Relaxed point defects in In2TeSe4 (I4/m)

Each is one defect in a periodic cell, named by the atoms that it adds and removes. Nearby atoms may have rearranged, and its site needn't be the most stable one. Unless it was free, the lattice is the bulk crystal's, which may come from another functional.

One Se vacancy (In18Se35Te9), relaxed in r2SCAN+rVV10:
62
Lattice="-3.783 -3.783 -10.4476 -11.349 3.783 -24.3778 15.132 7.566 6.9651" pbc="T T T"
Se -12.718 1.294 -31.359
In -7.535 3.721 -29.589
Se -9.981 1.411 -27.906
In -7.498 3.736 -26.088
Se -9.932 -1.309 -24.414
Se -9.025 2.566 -24.387
Te -3.72 3.731 -24.377
Se -6.178 5.212 -24.369
Se -2.3 6.2 -24.364
In -7.506 3.717 -22.662
Te -7.515 -0.103 -20.92
Se -6.112 2.366 -20.905
Se -1.381 5.096 -20.916
Se -5.07 6.073 -20.891
Se 2.477 6.137 -20.857
Te 0.04 7.533 -20.894
In -7.531 3.711 -19.159
In 0.011 3.748 -19.147
In 3.743 7.691 -19.124
Se -5.204 1.302 -17.441
Se -1.318 2.303 -17.401
Te -3.771 3.753 -17.415
Se 1.294 5.233 -17.411
Se -2.313 6.186 -17.401
Se 2.344 8.978 -17.405
In -3.73 0.003 -15.717
In 0.032 3.74 -15.677
In 3.758 7.652 -15.726
Se -5.235 -1.472 -14.171
Se 2.501 6.122 -13.969
Se 1.478 2.416 -13.939
Se -1.396 5.073 -13.93
Se 5.188 8.935 -13.926
Se -2.454 1.245 -13.796
In -3.916 -0.307 -12.25
In 0.034 3.731 -12.197
In 3.838 7.515 -12.2
Te -3.795 -2.678 -10.481
Se -1.282 2.261 -10.471
Se 1.32 5.202 -10.461
Se 2.38 1.285 -10.449
Te 3.753 3.761 -10.401
Se 5.234 6.184 -10.427
In 0.007 3.735 -8.726
In 7.614 3.811 -8.713
Se -2.451 1.239 -7.165
Te 0.057 -0.079 -6.999
Se 1.464 2.423 -6.996
Se 6.15 5.111 -6.983
Te 7.523 7.653 -7.036
Se 5.126 1.399 -6.932
In 7.587 3.761 -5.264
Se 2.409 1.304 -3.464
Se 6.306 2.32 -3.503
Te 3.838 3.7 -3.469
Se 8.706 5.441 -3.485
Se 10.013 8.783 -3.509
In 7.613 3.716 -1.725
In 11.23 7.255 -1.746
Se 9.934 6.069 0.179
In 7.601 3.756 1.756
Se 12.824 6.231 3.472
